Relaxed structures from a DFT study of the aqueous cleavage of the B-N bond of B(NH2)(OH)-NHB(NH2)2 (a cluster model of boron nitride) by HF with H3O⁺; 3 further explicit waters, its parts already together

They can include metastable forms and fragments. Learned potentials proposed many of the starting structures.

The reactants' complex (2 B, 1 F, 18 H, 4 N and 5 O atoms, charge +1, singlet), relaxed in B3LYP-D4 in a continuum of water:
30
pbc="F F F"
N 1.603 -2.142 0.514
B 2.491 -1.11 -0.177
N 3.633 -1.562 -0.833
N 2.06 0.257 -0.153
B 0.961 0.833 0.536
N 0.606 2.285 0.21
O 0.199 0.155 1.409
F -1.982 -0.333 -1.423
O -1.109 2.029 -1.886
O -3.634 0.164 0.487
O -0.599 -2.469 -1.086
O -1.968 1.375 2.22
H 2.064 -3.049 0.647
H 1.267 -1.812 1.428
H 4.258 -0.94 -1.337
H 3.916 -2.537 -0.852
H 2.623 0.891 -0.718
H -0.088 2.28 -0.606
H 1.412 2.85 -0.081
H -4.338 0.72 0.121
H -3.024 -0.036 -0.282
H -2.241 1.152 3.123
H -1.474 1.104 -1.733
H 0.147 2.766 0.993
H -0.611 0.628 1.772
H 0.728 -2.303 -0.072
H -1.22 -3.143 -0.772
H -1.147 -1.636 -1.207
H -2.654 0.964 1.625
H -1.878 2.618 -1.867

The products' complex (2 B, 1 F, 18 H, 4 N and 5 O atoms, charge +1, singlet), relaxed in B3LYP-D4 in a continuum of water:
30
pbc="F F F"
N -1.427 0.584 2.36
B -0.22 -0.072 2.012
N -0.068 -1.452 1.811
N 0.982 0.81 1.679
B 0.898 0.217 -1.857
N 0.035 -1.104 -1.525
O 2.305 -0.046 -1.646
F 0.617 0.471 -3.243
O -2.822 -0.642 -2.002
O 0.503 1.307 -1.01
O -2.221 1.476 -0.354
O 3.135 -0.86 0.848
H -2.218 0.048 2.71
H -0.467 1.437 -0.953
H -0.811 -2.116 2.009
H 0.834 -1.883 1.63
H 0.859 1.149 0.687
H -0.967 -0.991 -1.773
H 0.07 -1.333 -0.523
H 2.665 -0.646 -2.315
H 1.078 1.628 2.29
H 0.385 -1.92 -2.036
H -3.023 -0.313 -2.891
H -2.065 1.186 0.574
H -1.414 1.535 2.72
H -2.737 0.167 -1.444
H -2.741 2.291 -0.292
H 1.877 0.279 1.663
H 2.893 -0.589 -0.073
H 4.068 -0.618 0.946

An intermediate (2 B, 1 F, 18 H, 4 N and 5 O atoms, charge +1, singlet), relaxed in B3LYP-D4 in a continuum of water:
30
pbc="F F F"
N -1.213 3.173 -1.255
B -0.793 2.139 -0.397
N -0.445 2.304 0.956
N -0.681 0.731 -0.988
B 0.763 0.342 -1.542
N 0.706 -1.152 -2.057
O 1.785 0.411 -0.552
F 1.007 1.167 -2.666
O -0.114 -0.168 2.945
O 0.337 -2.958 0.172
O 1.998 -1.36 1.579
O -1.628 -1.254 0.942
H -1.306 4.136 -0.949
H -1.423 3.031 -2.237
H -0.498 3.207 1.416
H -2.546 -1.563 0.96
H -1.351 0.638 -1.76
H 1.599 -1.397 -2.499
H -0.373 -0.4 3.85
H 2.002 -0.729 0.824
H 0.466 -3.916 0.232
H -0.987 0.035 -0.279
H -0.788 -0.585 2.357
H -0.022 -1.291 -2.767
H 1.909 1.303 -0.194
H 0.544 -1.847 -1.299
H 1.336 -0.97 2.195
H 1.02 -2.534 0.758
H -1.077 -2.028 0.671
H -0.227 1.536 1.585

An intermediate (2 B, 1 F, 18 H, 4 N and 5 O atoms, charge +1, singlet), relaxed in B3LYP-D4 in a continuum of water:
30
pbc="F F F"
N -0.823 -1.387 0.454
B -1.826 -0.226 0.584
N -3.178 -0.611 0.711
N -1.362 1.101 0.571
B -0.005 1.741 0.412
N 0.861 1.647 1.769
O 0.84 1.187 -0.616
F -0.205 3.159 0.226
O 1.618 -1.176 1.97
O 2.586 -0.834 -0.555
O -0.536 0.622 -3.011
O 0.424 -1.851 -2.09
H 0 -1.293 1.084
H -0.431 -1.489 -0.512
H -3.932 0.063 0.801
H -3.487 -1.577 0.744
H -2.098 1.789 0.724
H 1.74 2.169 1.688
H 0.346 2.042 2.562
H 0.342 1.043 -1.446
H 1.106 0.672 2.007
H -1.259 -2.288 0.676
H 2.174 -1.199 1.155
H 1.951 -1.874 2.555
H 2.023 -0.011 -0.566
H 3.473 -0.557 -0.826
H -1.499 0.73 -2.973
H -0.264 1.055 -3.835
H 1.299 -1.61 -1.719
H 0.12 -1.037 -2.546
